Relaxed structures: Pnma SrZrO3(010) on Cmce LaOS(201)

3 cells of SrZrO3(010) on 2 of LaOS(201), with [100] along [010]; the film is strained by +2.2% and +1.7% in the plane and −1.0% along its normal. The learned potential PET-MAD placed the film on the substrate, for up to three pairs of terminations. DFT then relaxed up to 6 Å on each side of the interface, with the rest of the substrate held and the rest of the film rigid, and the same atoms of each slab alone.

The interface (36 La, 126 O, 36 S, 30 Sr and 30 Zr atoms), relaxed in r2SCAN+rVV10:
258
Lattice="5.9275 0 0 0 17.7275 0 0 0 53.76" pbc="T T F"
S 4.667 0.843 7.056
S 1.704 9.707 7.056
O 1.775 4.88 7.153
O 4.739 13.743 7.153
La 0.291 3.347 7.554
La 3.255 12.211 7.554
S 0.141 0.544 8.581
S 3.104 9.408 8.581
La 2.875 5.381 8.938
La 5.839 14.245 8.938
O 4.566 3.624 9.176
O 1.602 12.488 9.176
O 1.632 3.463 9.441
O 4.596 12.326 9.441
La 3.195 1.593 9.606
La 0.231 10.457 9.606
S 0.786 7.49 9.818
S 3.75 16.353 9.818
S 5.17 6.521 10.891
S 2.207 15.385 10.891
La 0.094 3.405 11.218
La 3.058 12.268 11.218
O 1.579 1.47 11.448
O 4.543 10.333 11.448
O 4.525 1.612 11.536
O 1.561 10.475 11.536
La 2.972 8.54 11.804
La 0.008 17.403 11.804
S 2.227 5.52 12.02
S 5.191 14.384 12.02
S 3.703 4.492 13.13
S 0.739 13.356 13.13
La 2.964 1.43 13.364
La 0 10.293 13.364
O 1.45 8.43 13.68
O 4.413 8.43 13.68
O 1.45 17.293 13.68
O 4.413 17.293 13.68
La 0 6.566 13.996
La 2.964 15.429 13.996
S 0.739 3.503 14.231
S 3.703 12.367 14.231
S 5.188 2.513 15.333
S 2.224 11.377 15.333
La 2.964 8.315 15.567
La 0 17.178 15.567
O 1.514 6.451 15.883
O 4.478 6.451 15.883
O 1.514 15.315 15.883
O 4.478 15.315 15.883
La 2.964 4.587 16.2
La 0 13.451 16.2
S 2.224 1.524 16.434
S 5.188 10.388 16.434
S 3.703 0.535 17.536
S 0.739 9.399 17.536
La 0 6.336 17.771
La 2.964 15.2 17.771
O 1.45 4.472 18.087
O 4.413 4.472 18.087
O 1.45 13.336 18.087
O 4.413 13.336 18.087
La 0 2.608 18.403
La 2.964 11.472 18.403
S 3.703 8.409 18.637
S 0.739 17.273 18.637
S 2.224 7.42 19.739
S 5.188 16.284 19.739
La 2.964 4.357 19.974
La 0 13.221 19.974
O 1.514 2.494 20.29
O 4.478 2.494 20.29
O 1.514 11.357 20.29
O 4.478 11.357 20.29
La 2.964 0.629 20.606
La 0 9.493 20.606
S 5.188 6.431 20.84
S 2.224 15.295 20.84
S 0.731 5.463 21.983
S 3.694 14.34 22.006
La 0.014 2.377 22.192
La 2.972 11.261 22.182
O 1.478 0.489 22.489
O 4.453 0.469 22.49
O 1.462 9.333 22.49
O 4.416 9.364 22.471
La 2.966 7.501 22.825
La 0.038 16.339 22.861
S 3.671 4.515 22.987
S 0.75 13.392 22.974
S 2.24 3.497 24.144
S 5.225 12.35 24.072
La 3.034 0.407 24.316
La 0.029 9.304 24.322
O 4.522 7.42 24.614
O 1.647 16.211 24.683
O 4.511 16.251 24.919
La 5.777 5.49 24.968
O 1.46 7.385 24.953
La 2.881 14.281 25.073
S 4.983 2.479 25.229
S 2.047 11.348 25.165
S 0.739 1.431 25.886
S 3.766 10.48 25.945
O 1.06 14.053 26.532
O 4.18 5.477 26.64
La 3.151 7.614 26.626
La 0.222 16.297 26.633
O 4.654 14.971 27.971
O 4.749 8.882 28.164
O 1.896 9.155 28.205
O 1.968 3.362 28.408
Zr 3.59 4.659 28.418
Zr 0.497 13.505 28.399
Zr 0.597 1.856 28.481
O 2.036 6.358 28.505
Zr 3.385 10.632 28.534
O 5.127 0.069 28.551
O 1.709 15.373 28.639
O 2.13 0.382 28.674
O 4.946 3.165 28.69
Zr 0.401 7.72 28.718
Zr 3.42 16.505 28.689
O 4.939 12.048 28.78
O 1.985 12.133 28.889
O 5.027 6.195 29.136
Sr 3.454 1.895 30.415
Sr 0.644 4.636 30.395
O 0.72 2.005 30.516
O 3.305 4.488 30.531
Sr 3.372 7.584 30.533
O 3.575 10.152 30.495
Sr 0.4 10.777 30.524
Sr 3.516 13.536 30.467
O 0.309 13.973 30.48
Sr 0.447 16.565 30.53
O 0.614 8.253 30.57
O 3.746 16.115 30.557
O 1.858 11.985 32.2
O 1.815 0.068 32.295
O 4.767 0.513 32.256
O 1.802 6.086 32.261
O 4.752 6.454 32.321
O 4.809 12.256 32.26
Zr 3.527 4.765 32.532
Zr 0.545 13.611 32.517
Zr 0.576 1.761 32.55
Zr 0.531 7.686 32.597
Zr 3.502 10.634 32.563
Zr 3.526 16.587 32.594
O 5.155 3.442 32.748
O 2.182 14.911 32.775
O 2.18 3.088 32.868
O 2.161 9.022 32.902
O 5.128 9.353 32.9
O 5.146 15.258 32.919
O 0.414 1.341 34.576
Sr 3.669 1.811 34.575
Sr 0.703 4.714 34.576
O 3.358 5.195 34.576
O 0.414 7.25 34.576
Sr 3.669 7.72 34.575
Sr 0.703 10.623 34.576
O 3.358 11.104 34.576
O 0.414 13.159 34.576
Sr 3.669 13.629 34.575
Sr 0.703 16.532 34.576
O 3.358 17.013 34.576
O 2.202 3.071 36.298
O 5.165 3.458 36.289
O 2.202 8.98 36.298
O 5.165 9.368 36.289
O 2.202 14.889 36.298
O 5.165 15.277 36.289
Zr 0.523 1.786 36.606
Zr 3.49 4.741 36.606
Zr 0.523 7.695 36.606
Zr 3.49 10.65 36.606
Zr 0.523 13.604 36.606
Zr 3.49 16.559 36.606
O 1.813 0.115 36.923
O 4.776 0.502 36.913
O 1.813 6.024 36.923
O 4.776 6.411 36.913
O 1.813 11.933 36.923
O 4.776 12.321 36.913
Sr 3.307 1.763 38.635
O 0.632 2.231 38.635
O 3.62 4.288 38.635
Sr 0.346 4.768 38.636
Sr 3.307 7.672 38.635
O 0.632 8.14 38.635
O 3.62 10.197 38.635
Sr 0.346 10.677 38.636
Sr 3.307 13.581 38.635
O 0.632 14.049 38.635
O 3.62 16.106 38.635
Sr 0.346 16.586 38.636
O 1.813 0.116 40.349
O 1.813 6.025 40.349
O 1.813 11.934 40.349
O 4.774 0.503 40.357
O 4.774 6.412 40.357
O 4.774 12.321 40.357
Zr 0.525 1.785 40.664
Zr 3.488 4.742 40.665
Zr 0.525 7.695 40.664
Zr 3.488 10.651 40.665
Zr 0.525 13.604 40.664
Zr 3.488 16.56 40.665
O 2.201 3.071 40.972
O 5.164 3.458 40.982
O 2.201 8.98 40.972
O 5.164 9.367 40.982
O 2.201 14.889 40.972
O 5.164 15.276 40.982
O 0.403 1.334 42.679
Sr 3.672 1.805 42.655
Sr 0.708 4.72 42.659
O 3.362 5.192 42.679
O 0.403 7.243 42.679
Sr 3.672 7.714 42.655
Sr 0.708 10.629 42.659
O 3.362 11.101 42.679
O 0.403 13.152 42.679
Sr 3.672 13.623 42.655
Sr 0.708 16.538 42.659
O 3.362 17.01 42.679
O 2.258 3.027 44.431
O 5.223 3.501 44.432
O 2.258 8.936 44.431
O 5.223 9.41 44.432
O 2.258 14.846 44.431
O 5.223 15.319 44.432
Zr 0.487 1.769 44.756
Zr 3.452 4.757 44.757
Zr 0.487 7.678 44.756
Zr 3.452 10.666 44.757
Zr 0.487 13.587 44.756
Zr 3.452 16.575 44.757
O 1.759 0.062 45.032
O 4.721 0.557 45.026
O 1.759 5.971 45.032
O 4.721 6.466 45.026
O 1.759 11.881 45.032
O 4.721 12.376 45.026
Sr 3.221 1.926 46.536
Sr 0.258 4.597 46.542
Sr 3.221 7.835 46.536
Sr 0.258 10.507 46.542
Sr 3.221 13.744 46.536
Sr 0.258 16.416 46.542
O 0.731 2.219 46.719
O 3.698 4.305 46.719
O 0.731 8.129 46.719
O 3.698 10.214 46.719
O 0.731 14.038 46.719
O 3.698 16.124 46.719

The strained slab of Pnma SrZrO3(010) alone (90 O, 30 Sr and 30 Zr atoms), relaxed in r2SCAN+rVV10:
150
Lattice="5.9275 0 0 0 17.7275 0 0 0 32" pbc="T T F"
O 2.027 3.273 6.821
O 4.992 3.304 6.813
O 2.027 9.182 6.821
O 4.992 9.213 6.813
O 2.027 15.091 6.821
O 4.992 15.122 6.812
Zr 0.52 1.873 7.061
Zr 3.486 4.701 7.061
Zr 0.52 7.782 7.061
Zr 3.486 10.61 7.061
Zr 0.52 13.692 7.061
Zr 3.486 16.52 7.061
O 1.999 0.319 7.269
O 4.963 0.348 7.268
O 1.999 6.228 7.269
O 4.963 6.257 7.268
O 1.999 12.137 7.269
O 4.963 12.166 7.268
Sr 3.456 1.759 8.846
Sr 0.493 4.813 8.844
Sr 3.456 7.668 8.846
Sr 0.493 10.723 8.845
Sr 3.456 13.577 8.846
Sr 0.493 16.632 8.845
O 0.554 2.234 8.986
O 3.528 4.343 8.987
O 0.554 8.143 8.986
O 3.528 10.253 8.987
O 0.554 14.052 8.986
O 3.528 16.162 8.987
O 1.854 0.18 10.691
O 4.817 0.488 10.703
O 1.854 6.09 10.691
O 4.817 6.397 10.703
O 1.854 11.999 10.691
O 4.817 12.306 10.703
Zr 0.564 1.8 11.033
Zr 3.527 4.774 11.035
Zr 0.564 7.709 11.033
Zr 3.527 10.683 11.035
Zr 0.564 13.618 11.033
Zr 3.527 16.592 11.035
O 2.158 3.141 11.347
O 2.158 9.05 11.347
O 2.158 14.959 11.347
O 5.121 3.436 11.352
O 5.121 9.345 11.352
O 5.121 15.254 11.352
O 0.419 1.363 13.037
Sr 3.674 1.833 13.036
Sr 0.708 4.736 13.037
O 3.363 5.218 13.037
O 0.419 7.272 13.037
Sr 3.674 7.742 13.036
Sr 0.708 10.645 13.037
O 3.363 11.127 13.037
O 0.419 13.181 13.037
Sr 3.674 13.652 13.036
Sr 0.708 16.555 13.037
O 3.363 17.036 13.037
O 5.17 3.481 14.75
O 5.17 9.39 14.75
O 5.17 15.299 14.75
O 2.207 3.093 14.759
O 2.207 9.002 14.759
O 2.207 14.912 14.759
Zr 0.528 1.808 15.067
Zr 3.495 4.763 15.067
Zr 0.528 7.718 15.067
Zr 3.495 10.672 15.067
Zr 0.528 13.627 15.067
Zr 3.495 16.582 15.067
O 1.818 0.138 15.384
O 4.781 0.525 15.374
O 1.818 6.047 15.384
O 4.781 6.434 15.374
O 1.818 11.956 15.384
O 4.781 12.343 15.374
Sr 3.312 1.785 17.096
O 0.637 2.253 17.096
O 3.625 4.311 17.096
Sr 0.351 4.79 17.097
Sr 3.312 7.694 17.096
O 0.637 8.163 17.096
O 3.625 10.22 17.096
Sr 0.351 10.7 17.097
Sr 3.312 13.604 17.096
O 0.637 14.072 17.096
O 3.625 16.129 17.096
Sr 0.351 16.609 17.097
O 1.818 0.138 18.81
O 4.779 0.525 18.818
O 1.818 6.048 18.81
O 4.779 6.435 18.818
O 1.818 11.957 18.81
O 4.779 12.344 18.818
Zr 0.53 1.808 19.126
Zr 3.493 4.765 19.126
Zr 0.53 7.717 19.126
Zr 3.493 10.674 19.126
Zr 0.53 13.626 19.126
Zr 3.493 16.583 19.126
O 2.207 3.093 19.434
O 5.169 3.48 19.443
O 2.207 9.002 19.434
O 5.169 9.39 19.443
O 2.207 14.912 19.434
O 5.169 15.299 19.443
O 0.408 1.357 21.141
Sr 3.677 1.827 21.116
Sr 0.713 4.743 21.121
O 3.367 5.215 21.14
O 0.408 7.266 21.141
Sr 3.677 7.736 21.116
Sr 0.713 10.652 21.121
O 3.367 11.124 21.14
O 0.408 13.175 21.141
Sr 3.677 13.646 21.116
Sr 0.713 16.561 21.121
O 3.367 17.033 21.14
O 2.263 3.05 22.892
O 5.228 3.524 22.893
O 2.263 8.959 22.892
O 5.228 9.433 22.893
O 2.263 14.868 22.892
O 5.228 15.342 22.893
Zr 0.492 1.791 23.217
Zr 3.457 4.779 23.218
Zr 0.492 7.7 23.217
Zr 3.457 10.688 23.218
Zr 0.492 13.61 23.217
Zr 3.457 16.598 23.218
O 1.764 0.085 23.493
O 4.726 0.58 23.488
O 1.764 5.994 23.493
O 4.726 6.489 23.488
O 1.764 11.903 23.493
O 4.726 12.398 23.488
Sr 3.226 1.949 24.998
Sr 0.263 4.62 25.004
Sr 3.226 7.858 24.998
Sr 0.263 10.529 25.004
Sr 3.226 13.767 24.998
Sr 0.263 16.438 25.004
O 0.736 2.242 25.18
O 3.703 4.328 25.18
O 0.736 8.151 25.18
O 3.703 10.237 25.18
O 0.736 14.06 25.18
O 3.703 16.146 25.18

The interface (36 La, 126 O, 36 S, 30 Sr and 30 Zr atoms), relaxed in r2SCAN+rVV10:
258
Lattice="5.9275 0 0 0 17.7275 0 0 0 53.76" pbc="T T F"
S 4.667 0.843 6.824
S 1.704 9.707 6.824
O 1.775 4.88 6.92
O 4.739 13.743 6.92
La 0.291 3.347 7.321
La 3.255 12.211 7.321
S 0.141 0.544 8.348
S 3.104 9.408 8.348
La 2.875 5.381 8.706
La 5.839 14.245 8.706
O 4.566 3.624 8.943
O 1.602 12.488 8.943
O 1.632 3.463 9.208
O 4.596 12.326 9.208
La 3.195 1.593 9.373
La 0.231 10.457 9.373
S 0.786 7.49 9.585
S 3.75 16.353 9.585
S 5.17 6.521 10.659
S 2.207 15.385 10.659
La 0.094 3.405 10.985
La 3.058 12.268 10.985
O 1.579 1.47 11.215
O 4.543 10.333 11.215
O 4.525 1.612 11.304
O 1.561 10.475 11.304
La 2.972 8.54 11.571
La 0.008 17.403 11.571
S 2.227 5.52 11.787
S 5.191 14.384 11.787
S 3.703 4.492 12.897
S 0.739 13.356 12.897
La 2.964 1.43 13.132
La 0 10.293 13.132
O 1.45 8.43 13.448
O 4.413 8.43 13.448
O 1.45 17.293 13.448
O 4.413 17.293 13.448
La 0 6.566 13.764
La 2.964 15.429 13.764
S 0.739 3.503 13.998
S 3.703 12.367 13.998
S 5.188 2.513 15.1
S 2.224 11.377 15.1
La 2.964 8.315 15.335
La 0 17.178 15.335
O 1.514 6.451 15.651
O 4.478 6.451 15.651
O 1.514 15.315 15.651
O 4.478 15.315 15.651
La 2.964 4.587 15.967
La 0 13.451 15.967
S 2.224 1.524 16.201
S 5.188 10.388 16.201
S 3.703 0.535 17.303
S 0.739 9.399 17.303
La 0 6.336 17.538
La 2.964 15.2 17.538
O 1.45 4.472 17.854
O 4.413 4.472 17.854
O 1.45 13.336 17.854
O 4.413 13.336 17.854
La 0 2.608 18.17
La 2.964 11.472 18.17
S 3.703 8.409 18.405
S 0.739 17.273 18.405
S 2.224 7.42 19.507
S 5.188 16.284 19.507
La 2.964 4.357 19.741
La 0 13.221 19.741
O 1.514 2.494 20.057
O 4.478 2.494 20.057
O 1.514 11.357 20.057
O 4.478 11.357 20.057
La 2.964 0.629 20.373
La 0 9.493 20.373
S 5.188 6.431 20.608
S 2.224 15.295 20.608
S 0.726 5.411 21.714
S 3.687 14.282 21.727
La 0.031 2.376 21.959
La 2.991 11.228 21.963
O 1.452 0.526 22.2
O 4.407 9.373 22.183
O 4.396 0.527 22.292
O 1.418 9.392 22.294
La 2.885 7.5 22.565
La 5.865 16.374 22.551
S 3.692 4.372 22.864
S 0.719 13.25 22.895
La 2.905 0.443 24.121
S 2.198 3.481 24.059
La 5.834 9.253 24.115
S 5.146 12.342 24.073
O 4.44 7.384 24.244
O 1.497 16.305 24.251
O 1.408 7.232 24.573
O 4.373 16.155 24.576
La 5.772 5.496 24.773
La 2.799 14.415 24.787
S 2.799 10.334 25.166
S 5.744 1.673 25.261
La 3.059 7.473 26.302
La 0.116 16.443 26.275
O 4.814 6.146 26.632
S 4.398 10.108 26.594
S 1.458 1.29 26.66
O 1.822 14.997 26.671
O 2.383 6.683 28.428
O 5.433 16.315 28.494
O 2.973 0.7 28.63
O 0.067 4.235 28.635
Sr 2.485 4.06 28.692
O 0.109 10.381 28.659
O 3.014 12.6 28.659
Sr 5.497 12.74 28.684
Sr 5.368 1.232 28.797
Sr 5.766 6.756 28.794
Sr 2.522 10.239 28.832
Sr 2.732 15.922 28.784
O 4.023 8.648 30.175
O 1.016 14.214 30.222
O 3.954 2.814 30.327
O 1.005 2.299 30.435
O 1.056 8.284 30.457
O 4.01 14.631 30.451
Zr 2.697 1.081 30.595
Zr 5.682 4.02 30.587
Zr 2.731 7.049 30.561
Zr 5.68 9.938 30.587
Zr 2.711 12.973 30.592
Zr 5.69 15.876 30.595
O 4.399 5.735 30.728
O 1.479 17.09 30.816
O 1.445 5.345 30.878
O 4.396 11.598 30.901
O 1.44 11.288 30.955
O 4.443 17.571 30.951
Sr 2.896 4.064 32.645
Sr 5.874 6.985 32.648
O 2.693 7.422 32.604
Sr 5.87 12.893 32.643
O 5.624 15.448 32.627
Sr 5.86 1.096 32.684
O 2.633 1.531 32.655
O 5.554 3.628 32.654
O 5.533 9.495 32.654
Sr 2.906 10.007 32.669
O 2.597 13.399 32.664
Sr 2.929 15.903 32.675
O 1.446 5.34 34.346
O 1.446 11.249 34.346
O 1.446 17.159 34.346
O 4.41 5.728 34.355
O 4.41 11.637 34.355
O 4.41 17.546 34.355
Zr 2.731 1.104 34.663
Zr 5.698 4.058 34.663
Zr 2.731 7.013 34.663
Zr 5.698 9.967 34.663
Zr 2.731 12.922 34.663
Zr 5.698 15.876 34.663
O 1.056 2.387 34.97
O 4.021 2.774 34.98
O 1.056 8.296 34.97
O 4.021 8.684 34.98
O 1.056 14.206 34.97
O 4.021 14.593 34.98
O 2.84 0.659 36.692
Sr 5.514 1.127 36.692
Sr 2.555 4.031 36.693
O 5.828 4.511 36.692
O 2.84 6.568 36.692
Sr 5.514 7.036 36.692
Sr 2.555 9.94 36.693
O 5.828 10.42 36.692
O 2.84 12.477 36.692
Sr 5.514 12.945 36.692
Sr 2.555 15.849 36.693
O 5.828 16.329 36.692
O 1.054 2.387 38.414
O 4.021 2.774 38.406
O 1.054 8.296 38.414
O 4.021 8.683 38.406
O 1.054 14.205 38.414
O 4.021 14.592 38.406
Zr 2.733 1.104 38.722
Zr 5.696 4.057 38.722
Zr 2.733 7.013 38.722
Zr 5.696 9.966 38.722
Zr 2.733 12.922 38.722
Zr 5.696 15.875 38.722
O 1.445 5.341 39.039
O 4.41 5.728 39.029
O 1.445 11.25 39.039
O 4.41 11.637 39.029
O 1.445 17.159 39.039
O 4.41 17.547 39.029
Sr 5.877 1.079 40.75
O 2.622 1.549 40.751
O 5.566 3.604 40.751
Sr 2.911 4.085 40.751
Sr 5.877 6.988 40.75
O 2.622 7.458 40.751
O 5.566 9.513 40.751
Sr 2.911 9.994 40.751
Sr 5.877 12.897 40.75
O 2.622 13.367 40.751
O 5.566 15.422 40.751
Sr 2.911 15.903 40.751
O 1.446 5.34 42.464
O 4.41 5.728 42.473
O 1.446 11.249 42.464
O 4.41 11.637 42.473
O 1.446 17.159 42.464
O 4.41 17.546 42.473
Zr 2.776 1.118 42.759
Zr 5.74 4.045 42.758
Zr 2.776 7.027 42.759
Zr 5.74 9.954 42.758
Zr 2.776 12.937 42.759
Zr 5.74 15.863 42.758
O 1.057 2.384 43.076
O 4.023 2.772 43.092
O 1.057 8.293 43.076
O 4.023 8.681 43.092
O 1.057 14.203 43.076
O 4.023 14.59 43.092
O 2.765 0.691 44.802
O 5.756 4.465 44.803
O 2.765 6.601 44.802
O 5.756 10.374 44.803
O 2.765 12.51 44.802
O 5.756 16.283 44.803
Sr 5.651 1.144 44.945
Sr 5.651 7.053 44.945
Sr 5.651 12.962 44.945
Sr 2.685 4.023 44.953
Sr 2.685 9.932 44.953
Sr 2.685 15.842 44.953
O 1.242 2.56 46.535
O 4.204 2.594 46.533
O 1.242 8.469 46.535
O 4.204 8.503 46.533
O 1.242 14.378 46.535
O 4.204 14.412 46.533
Zr 2.724 1.041 46.731
Zr 5.69 4.117 46.731
Zr 2.724 6.95 46.731
Zr 5.69 10.026 46.731
Zr 2.724 12.859 46.731
Zr 5.69 15.935 46.731
O 1.274 5.514 46.968
O 4.237 5.548 46.953
O 1.274 11.423 46.968
O 4.237 11.457 46.953
O 1.274 17.332 46.968
O 4.237 17.366 46.953

The strained slab of Pnma SrZrO3(010) alone (90 O, 30 Sr and 30 Zr atoms), relaxed in r2SCAN+rVV10:
150
Lattice="5.9275 0 0 0 17.7275 0 0 0 32" pbc="T T F"
O 2.935 0.671 6.823
O 5.9 4.494 6.823
O 2.935 6.58 6.823
O 5.9 10.403 6.823
O 2.935 12.49 6.823
O 5.9 16.312 6.823
Sr 5.427 0.964 7.009
Sr 2.464 4.202 7.008
Sr 5.427 6.874 7.009
Sr 2.464 10.111 7.009
Sr 5.427 12.782 7.009
Sr 2.464 16.021 7.009
O 0.995 2.332 8.516
O 3.959 2.832 8.513
O 0.995 8.241 8.517
O 3.959 8.741 8.513
O 0.994 14.15 8.516
O 3.959 14.651 8.513
Zr 2.691 1.123 8.785
Zr 5.655 4.044 8.785
Zr 2.691 7.031 8.785
Zr 5.655 9.953 8.785
Zr 2.691 12.941 8.785
Zr 5.655 15.862 8.785
O 1.498 5.302 9.107
O 4.462 5.772 9.107
O 1.498 11.211 9.107
O 4.461 11.681 9.107
O 1.498 17.12 9.107
O 4.461 17.59 9.107
Sr 5.876 1.083 10.887
O 2.622 1.554 10.854
O 5.579 3.612 10.854
Sr 2.914 4.083 10.886
Sr 5.876 6.993 10.887
O 2.622 7.464 10.854
O 5.579 9.521 10.854
Sr 2.914 9.993 10.886
Sr 5.876 12.902 10.886
O 2.622 13.373 10.854
O 5.58 15.43 10.854
Sr 2.914 15.902 10.886
O 1.446 5.343 12.558
O 4.411 5.731 12.568
O 1.446 11.252 12.558
O 4.411 11.64 12.568
O 1.446 17.161 12.558
O 4.411 17.549 12.568
Zr 2.732 1.106 12.876
Zr 5.698 4.061 12.876
Zr 2.732 7.015 12.876
Zr 5.698 9.97 12.876
Zr 2.732 12.925 12.876
Zr 5.698 15.879 12.876
O 1.056 2.39 13.183
O 4.021 2.777 13.192
O 1.056 8.299 13.183
O 4.021 8.686 13.192
O 1.056 14.208 13.183
O 4.021 14.595 13.192
O 2.84 0.661 14.905
Sr 5.515 1.129 14.905
Sr 2.555 4.033 14.905
O 5.829 4.513 14.905
O 2.84 6.57 14.905
Sr 5.515 7.038 14.905
Sr 2.555 9.943 14.905
O 5.829 10.422 14.905
O 2.84 12.48 14.905
Sr 5.515 12.948 14.905
Sr 2.555 15.852 14.905
O 5.829 16.332 14.905
O 1.055 2.389 16.626
O 4.021 2.776 16.618
O 1.055 8.298 16.626
O 4.021 8.685 16.618
O 1.055 14.208 16.626
O 4.021 14.595 16.618
Zr 2.733 1.107 16.934
Zr 5.697 4.059 16.935
Zr 2.733 7.016 16.934
Zr 5.697 9.968 16.935
Zr 2.733 12.925 16.934
Zr 5.697 15.877 16.935
O 4.41 5.731 17.242
O 4.41 11.64 17.242
O 4.41 17.549 17.242
O 1.445 5.343 17.251
O 1.445 11.253 17.251
O 1.445 17.162 17.251
Sr 5.878 1.081 18.963
O 2.622 1.552 18.964
O 5.566 3.606 18.964
Sr 2.911 4.088 18.964
Sr 5.878 6.99 18.963
O 2.622 7.461 18.964
O 5.566 9.515 18.964
Sr 2.911 9.997 18.964
Sr 5.878 12.9 18.963
O 2.622 13.37 18.964
O 5.566 15.425 18.964
Sr 2.911 15.906 18.964
O 1.446 5.343 20.676
O 4.411 5.731 20.686
O 1.446 11.252 20.676
O 4.411 11.64 20.686
O 1.446 17.161 20.676
O 4.411 17.549 20.686
Zr 2.776 1.121 20.972
Zr 5.74 4.047 20.97
Zr 2.776 7.03 20.972
Zr 5.74 9.956 20.97
Zr 2.776 12.939 20.972
Zr 5.74 15.866 20.97
O 1.057 2.387 21.289
O 4.023 2.775 21.305
O 1.057 8.296 21.289
O 4.023 8.684 21.305
O 1.057 14.205 21.289
O 4.023 14.593 21.305
O 2.765 0.694 23.015
O 5.756 4.467 23.015
O 2.765 6.603 23.015
O 5.756 10.376 23.015
O 2.765 12.512 23.015
O 5.756 16.285 23.015
Sr 5.651 1.146 23.158
Sr 2.685 4.026 23.165
Sr 5.651 7.055 23.158
Sr 2.685 9.935 23.165
Sr 5.651 12.964 23.158
Sr 2.685 15.844 23.165
O 1.242 2.562 24.748
O 4.204 2.596 24.745
O 1.242 8.472 24.748
O 4.204 8.506 24.745
O 1.242 14.381 24.748
O 4.204 14.415 24.745
Zr 2.724 1.044 24.944
Zr 5.69 4.12 24.944
Zr 2.724 6.953 24.944
Zr 5.69 10.029 24.944
Zr 2.724 12.862 24.944
Zr 5.69 15.938 24.944
O 1.274 5.517 25.18
O 4.237 5.55 25.165
O 1.274 11.426 25.18
O 4.237 11.459 25.165
O 1.274 17.335 25.18
O 4.237 17.368 25.165
